Relaxed surfaces of CuO3Li3 (P42/mnm)

Miller indices refer to the conventional cell with roughly a = 8.7 Å, c = 3.6 Å. A slab's termination, or an adsorbate's site, needn't be the most stable one. Unless it was free, the lattice is the bulk crystal's, which may come from another functional.

A (310) slab (16 Cu, 48 Li and 48 O atoms), relaxed in r2SCAN+rVV10 with the first 44 atoms held:
112
Lattice="3.6006 0 0 0 27.4003 0 0 0 25.1001" pbc="T T F"
Li 0 12.797 10.575
Cu 1.8 15.199 10.559
O 0 1.703 10.662
O 0 21.833 10.942
O 1.8 26.377 10.875
Li 0 27.33 10.992
Li 1.8 8.408 11.11
O 1.8 19.418 11.093
O 1.8 13.462 11.267
Li 1.8 24.472 11.25
Li 0 5.55 11.368
O 0 11.047 11.418
O 1.8 6.503 11.485
O 0 3.777 11.698
Cu 1.8 17.682 11.801
Li 0 20.084 11.785
Li 1.8 10.355 12.083
O 1.8 15.922 12.217
O 0 24.355 12.203
Cu 0 2.119 12.421
Li 0.9 12.33 12.55
Li 2.7 12.33 12.55
Li 0.9 26.03 12.55
Li 2.7 26.03 12.55
Cu 0 22.541 12.679
O 0 0.305 12.897
O 1.8 8.739 12.883
Li 1.8 14.305 13.017
Li 0 4.577 13.315
Cu 1.8 6.979 13.299
O 0 20.883 13.402
O 1.8 18.157 13.615
O 0 13.613 13.682
Li 0 19.11 13.732
O 1.8 11.198 13.833
Li 1.8 0.188 13.85
O 1.8 5.242 14.007
Li 1.8 16.252 13.99
Li 0 24.73 14.108
O 0 2.827 14.158
O 1.8 25.683 14.225
O 0 22.957 14.439
Cu 1.8 9.461 14.541
Li 0 11.863 14.525
Li 2.029 15.999 6.735
O 0.227 16.184 7.068
Li 0.055 26.112 7.341
O 1.885 25.27 7.38
Li 1.822 19.713 7.687
Cu 1.73 23.518 7.882
O 1.897 6.692 8.024
Li 3.092 1.801 8.115
Li 1.633 4.613 8.081
Li 0.094 6.656 8.146
Li 3.503 21.295 8.06
Li 0.101 14.774 8.201
O 1.706 21.757 8.212
Li 0.514 17.464 8.293
O 0.037 19.396 8.347
O 1.197 2.678 8.473
Li 1.888 8.504 8.581
O 2.905 27.318 8.647
O 0.059 12.35 8.803
Cu 1.861 12.584 8.755
O 1.883 14.465 8.847
O 1.86 10.658 8.855
Cu 1.955 25.854 9.136
O 0.223 5.033 9.395
Cu 0.068 10.515 9.425
O 1.214 24.209 9.493
O 0.091 8.733 9.627
Li 1.73 1.094 9.776
Li 1.925 5.989 9.764
Li 2.756 18.56 9.757
Li 0.882 20.374 9.806
Cu 0.395 3.35 9.99
O 1.737 16.984 10.041
Li 1.862 22.351 10.235
Li 1.739 2.309 14.865
O 1.864 7.676 15.06
Cu 3.206 21.31 15.11
Li 2.718 4.286 15.294
Li 0.845 6.1 15.343
Li 1.675 18.671 15.336
Li 1.871 23.567 15.324
O 3.509 15.927 15.473
O 2.387 0.451 15.607
Cu 3.533 14.145 15.675
O 3.377 19.627 15.705
Cu 1.646 26.207 15.964
O 1.74 14.002 16.245
O 1.718 10.196 16.253
Cu 1.74 12.076 16.345
O 3.541 12.311 16.297
Li 1.713 16.157 16.519
O 0.696 24.743 16.454
O 2.403 21.983 16.627
O 3.564 5.265 16.753
Li 3.086 7.196 16.807
O 1.895 2.903 16.888
Li 3.5 9.886 16.899
Li 0.098 3.366 17.04
Li 3.506 18.004 16.954
Li 1.968 20.047 17.019
Li 0.508 22.859 16.985
O 1.704 17.969 17.076
Cu 1.87 1.142 17.218
Li 1.779 4.947 17.413
O 1.715 26.791 17.72
Li 3.546 25.949 17.759
O 3.373 8.476 18.032
Li 1.572 8.661 18.365

A (310) slab (16 Cu, 48 Li and 48 O atoms), relaxed in r2SCAN+rVV10 with the first 43 atoms held:
112
Lattice="3.6006 0 0 0 27.4003 0 0 0 24.9805" pbc="T T F"
O 1.8 0.518 10.49
O 0 19.485 10.504
Li 1.8 6.085 10.624
Li 0 23.757 10.922
Cu 1.8 26.159 10.906
O 0 12.663 11.009
O 1.8 9.937 11.222
O 0 5.393 11.289
Li 0 10.89 11.339
O 1.8 2.978 11.44
Li 1.8 19.369 11.457
Li 1.8 8.032 11.597
O 1.8 24.422 11.614
Li 0 16.51 11.715
O 1.8 17.463 11.832
O 0 22.008 11.765
O 0 14.737 12.046
Cu 1.8 1.241 12.148
Li 0 3.643 12.132
Li 1.8 21.315 12.43
O 0 7.915 12.55
O 1.8 26.882 12.564
Cu 0 13.08 12.768
Li 0.9 9.59 12.897
Li 2.7 9.59 12.897
Li 0.9 23.29 12.897
Li 2.7 23.29 12.897
Cu 0 6.101 13.026
O 0 11.265 13.244
O 1.8 19.699 13.23
Li 1.8 25.265 13.364
Cu 1.8 17.939 13.646
O 0 4.443 13.749
Li 0 15.537 13.662
O 1.8 1.717 13.962
O 0 24.573 14.029
Li 0 2.67 14.079
Li 1.8 11.148 14.197
O 1.8 22.158 14.18
Li 1.8 27.212 14.337
O 1.8 16.202 14.354
Li 0 8.29 14.455
O 0 13.787 14.505
O 1.8 15.665 6.809
Li 1.8 17.403 6.852
O 0 24.268 7.035
Li 0.881 14.352 7.29
Li 2.719 14.352 7.29
Li 0.922 25.748 7.27
Li 2.679 25.748 7.27
O 0 27.261 7.446
Cu 0 22.626 7.651
O 1.8 8.68 7.772
Cu 0 1.545 7.986
Li 0 4.595 8.018
O 0 20.932 8.194
Cu 1.8 7.005 8.284
Li 0 19.111 8.406
O 1.8 18.116 8.517
O 0 13.704 8.617
O 1.8 5.24 8.739
Li 1.8 16.14 8.715
Li 1.8 27.365 8.684
O 1.8 11.117 8.868
O 0 3.01 9.002
Li 0 11.882 8.975
Li 0 24.765 9.021
O 1.8 25.578 9.126
Cu 1.8 9.479 9.437
O 0 22.941 9.382
Li 1.8 2.157 9.716
O 0 16.117 9.806
O 1.8 7.725 9.879
Cu 0 21.249 10.016
Li 0.898 4.147 10.137
Li 2.702 4.147 10.137
Li 0.9 17.801 10.081
Li 2.7 17.801 10.081
Cu 0 14.341 10.299
O 1.8 9.24 14.447
O 0 6.541 14.816
Li 1.8 13.134 14.944
Cu 1.8 20.463 14.871
Li 0 22.765 14.992
O 1.8 18.701 15.346
Cu 0 4.867 15.494
O 0 27.167 15.5
Li 0.892 15.168 15.689
Li 2.708 15.168 15.689
Cu 0 25.223 15.692
Li 0.916 1.55 15.846
Li 2.684 1.55 15.846
O 0 3.126 15.985
O 1.8 11.304 16.032
Cu 1.8 9.529 16.243
Li 1.8 17.086 16.197
O 1.8 21.045 16.62
O 0 23.735 16.578
O 0 16.427 16.693
Li 0 7.348 16.752
O 0 26.606 16.853
Li 1.8 19.318 17.031
O 1.8 7.986 17.076
Li 0 21.926 17.072
Li 1.8 3.324 17.163
O 0 5.451 17.205
Cu 1.8 12.556 17.244
O 1.8 14.314 17.159
O 1.8 1.45 17.416
Li 1.8 6.092 17.481
Li 0 15.009 17.842
Li 0 0.905 18.024

A (221) slab (20 Cu, 60 Li and 60 O atoms), relaxed in r2SCAN+rVV10 with the first 52 atoms held:
140
Lattice="11.2665 0 0 4.6027 10.2835 0 0 0 26.3735" pbc="T T F"
Li 5.183 0.263 11.191
Li 2.358 4.623 11.191
Li 10.326 5.394 11.208
Li 9.142 7.221 11.208
Li 10.571 3.2 11.437
Li 7.239 8.341 11.437
O 8.858 4.06 11.686
O 7.324 6.426 11.686
O 14.078 9.123 11.736
O 8.184 1.13 11.927
O 4.375 7.008 11.927
O 4.993 1.854 12.02
O 3.732 3.8 12.02
O 11.807 4.523 12.113
O 8.952 8.929 12.113
O 10.516 6.814 12.304
O 11.134 1.594 12.354
O 6.003 9.511 12.354
Li 9.42 2.454 12.603
Li 6.088 7.596 12.603
Li 9.666 0.259 12.832
Li 6.367 1.03 12.849
Li 3.542 5.39 12.849
Li 4.186 8.716 12.832
Cu 5.117 3.316 13.077
Cu 11.901 6.058 13.187
Cu 10.392 8.388 13.187
Cu 1.306 0.847 13.296
Li 11.323 3.132 13.525
Li 8.024 3.903 13.542
Li 6.841 5.73 13.542
Li 7.485 9.056 13.525
Li 8.27 1.708 13.77
Li 4.938 6.85 13.77
O 6.557 2.569 14.019
O 5.023 4.935 14.019
O 11.777 7.632 14.07
O 13.34 5.517 14.261
O 10.486 9.923 14.261
O 2.691 0.363 14.353
O 1.431 2.308 14.353
O 9.506 3.032 14.446
O 6.651 7.437 14.446
O 8.215 5.323 14.637
O 8.832 0.103 14.688
O 3.702 8.02 14.688
Li 7.119 0.963 14.937
Li 3.787 6.105 14.937
Li 12.507 3.899 15.182
Li 13.151 7.225 15.165
Li 11.967 9.052 15.165
Li 8.668 9.823 15.182
O 2.537 2.533 5.985
Li 1.315 1.053 6.271
Li 2.655 4.32 6.75
Li 4.5 2.666 6.831
O 2.95 1.525 6.894
Li 11.085 5.154 6.973
O 0.102 0.151 7.353
O 9.385 5.357 7.536
O 4.305 4.325 7.803
O 12.595 4.884 7.838
Cu 9.518 6.958 8.194
O 5.422 2.086 8.347
O 9.564 8.73 8.296
Li 5.807 0.179 8.37
Cu 10.711 1.329 8.484
Cu 5.412 9.323 8.522
Li 3.423 1.892 8.729
Cu 5.801 3.809 8.718
Li 9.051 3.946 8.671
Li 4.426 5.954 8.739
Li 11.919 3.64 8.967
Li 2.796 4.457 8.96
Li 12.426 6.393 9.126
Li 8.063 9.345 9.124
O 6.173 5.446 9.448
O 10.402 2.668 9.614
O 7.38 3.375 9.593
O 10.334 6.614 9.727
O 6.428 8.544 9.72
Li 10.909 8.46 9.711
O 2.919 6.034 9.942
O 12.814 8.274 9.931
O 2.202 2.974 10.007
O 6.61 0.068 10.069
Li 6.277 1.886 10.091
O 3.412 0.702 10.194
Li 8.624 2.31 10.474
Li 5.706 6.835 10.532
Li 12.028 1.98 10.679
Cu 7.443 4.861 10.687
Li 6.422 10.15 10.714
Cu 14.209 7.553 10.889
Cu 12.696 9.842 10.906
Cu 3.503 2.282 11.074
Cu 2.921 1.88 15.299
Cu 9.597 4.604 15.468
Cu 8.083 6.893 15.485
Li 5.662 2.183 15.694
Li 4.604 4.296 15.659
Cu 14.85 9.585 15.687
Li 5.32 7.611 15.841
Li 9.066 1.853 15.899
O 3.011 3.46 16.18
Li 11.413 2.277 16.283
O 11.08 4.094 16.304
O 4.222 1.188 16.367
O 9.479 6.172 16.442
O 8.107 8.412 16.432
O 11.959 7.832 16.646
O 4.598 5.902 16.654
Li 11.383 5.986 16.662
O 10.31 0.787 16.78
O 7.288 1.494 16.759
O 4.853 9 16.925
Li 2.964 5.101 17.25
Li 9.866 8.053 17.247
Li 5.771 0.523 17.407
Li 8.231 9.989 17.414
Li 3.001 2.271 17.644
Li 6.601 8.492 17.634
Li 8.64 0.217 17.702
Cu 0.623 0.353 17.655
Cu 6.979 2.834 17.889
Cu 5.614 5.123 17.851
O 1.002 2.077 18.027
Li 11.883 3.983 18.003
O 12.729 5.716 18.077
Cu 12.774 7.488 18.18
O 9.698 9.562 18.535
O 6.722 10.12 18.571
O 12.908 9.089 18.837
O 6.321 4.012 19.02
Li 11.207 9.292 19.401
Li 1.923 1.496 19.542
O 3.473 2.638 19.48
Li 8.371 10.126 19.624
Li 5.108 3.11 20.103
O 3.886 1.629 20.389

A (221) slab (20 Cu, 60 Li and 60 O atoms), relaxed in r2SCAN+rVV10 with the first 52 atoms held:
140
Lattice="11.2665 0 0 4.6027 10.2835 0 0 0 26.3735" pbc="T T F"
Li 5.183 0.263 11.191
Li 2.358 4.623 11.191
Li 10.326 5.394 11.208
Li 9.142 7.221 11.208
Li 10.571 3.2 11.437
Li 7.239 8.341 11.437
O 8.858 4.06 11.686
O 7.324 6.426 11.686
O 14.078 9.123 11.736
O 8.184 1.13 11.927
O 4.375 7.008 11.927
O 4.993 1.854 12.02
O 3.732 3.8 12.02
O 11.807 4.523 12.113
O 8.952 8.929 12.113
O 10.516 6.814 12.304
O 11.134 1.594 12.354
O 6.003 9.511 12.354
Li 9.42 2.454 12.603
Li 6.088 7.596 12.603
Li 9.666 0.259 12.832
Li 6.367 1.03 12.849
Li 3.542 5.39 12.849
Li 4.186 8.716 12.832
Cu 5.117 3.316 13.077
Cu 11.901 6.058 13.187
Cu 10.392 8.388 13.187
Cu 1.306 0.847 13.296
Li 11.323 3.132 13.525
Li 8.024 3.903 13.542
Li 6.841 5.73 13.542
Li 7.485 9.056 13.525
Li 8.27 1.708 13.77
Li 4.938 6.85 13.77
O 6.557 2.569 14.019
O 5.023 4.935 14.019
O 11.777 7.632 14.07
O 13.34 5.517 14.261
O 10.486 9.923 14.261
O 2.691 0.363 14.353
O 1.431 2.308 14.353
O 9.506 3.032 14.446
O 6.651 7.437 14.446
O 8.215 5.323 14.637
O 8.832 0.103 14.688
O 3.702 8.02 14.688
Li 7.119 0.963 14.937
Li 3.787 6.105 14.937
Li 12.507 3.899 15.182
Li 13.151 7.225 15.165
Li 11.967 9.052 15.165
Li 8.668 9.823 15.182
O 2.405 2.552 6.041
Li 1.311 1.014 6.327
O 3 1.536 6.831
Li 4.535 2.669 6.826
Li 2.647 4.338 6.754
Li 11.08 5.149 6.977
O 11.297 0.108 7.321
O 9.381 5.35 7.55
O 4.303 4.322 7.801
O 12.588 4.893 7.849
Cu 9.507 6.953 8.201
O 5.431 2.085 8.344
O 9.54 8.725 8.307
Li 5.794 0.176 8.376
Cu 10.725 1.281 8.514
Cu 5.368 9.384 8.574
Li 3.424 1.894 8.709
Cu 5.801 3.809 8.72
Li 9.047 3.93 8.674
Li 4.426 5.955 8.736
Li 11.921 3.625 8.96
Li 2.794 4.459 8.962
Li 12.426 6.393 9.13
Li 8.036 9.355 9.118
O 6.173 5.447 9.447
O 10.401 2.651 9.612
O 7.377 3.374 9.597
O 10.332 6.617 9.731
Li 10.903 8.46 9.715
O 6.39 8.555 9.736
O 2.92 6.033 9.944
O 12.81 8.27 9.936
O 2.202 2.969 10.001
O 6.61 0.065 10.07
Li 6.278 1.883 10.088
O 3.432 0.708 10.182
Li 8.625 2.31 10.475
Li 5.706 6.839 10.529
Li 12.023 1.976 10.673
Cu 7.442 4.862 10.687
Li 6.453 10.169 10.726
Cu 14.209 7.552 10.89
Cu 12.696 9.841 10.906
Cu 3.51 2.286 11.066
Cu 2.914 1.877 15.308
Cu 9.597 4.605 15.467
Cu 8.084 6.894 15.483
Li 4.573 4.277 15.647
Li 5.667 2.187 15.701
Cu 14.851 9.584 15.686
Li 5.32 7.607 15.845
Li 9.065 1.853 15.899
O 2.992 3.454 16.192
Li 11.412 2.28 16.286
O 11.081 4.098 16.303
O 4.221 1.194 16.373
O 9.483 6.176 16.437
O 8.106 8.413 16.429
O 4.636 5.891 16.638
O 11.961 7.829 16.642
Li 11.39 5.986 16.659
O 10.313 0.789 16.776
O 7.289 1.511 16.761
O 4.853 8.999 16.926
Li 9.867 8.053 17.243
Li 2.99 5.091 17.256
Li 5.769 0.537 17.414
Li 8.233 9.987 17.412
Li 6.6 8.491 17.638
Li 8.643 0.233 17.7
Cu 0.623 0.353 17.654
Li 2.999 2.269 17.664
Cu 5.659 5.062 17.799
Cu 6.965 2.882 17.859
O 0.992 2.078 18.03
Li 11.896 3.987 17.997
O 12.753 5.721 18.067
Cu 12.785 7.493 18.172
O 9.705 9.553 18.524
O 6.723 10.124 18.572
O 12.912 9.096 18.824
O 6.393 4.055 19.052
Li 11.212 9.297 19.397
Li 1.888 1.494 19.547
O 3.424 2.627 19.542
Li 8.379 10.108 19.619
Li 5.113 3.148 20.047
O 4.018 1.61 20.332
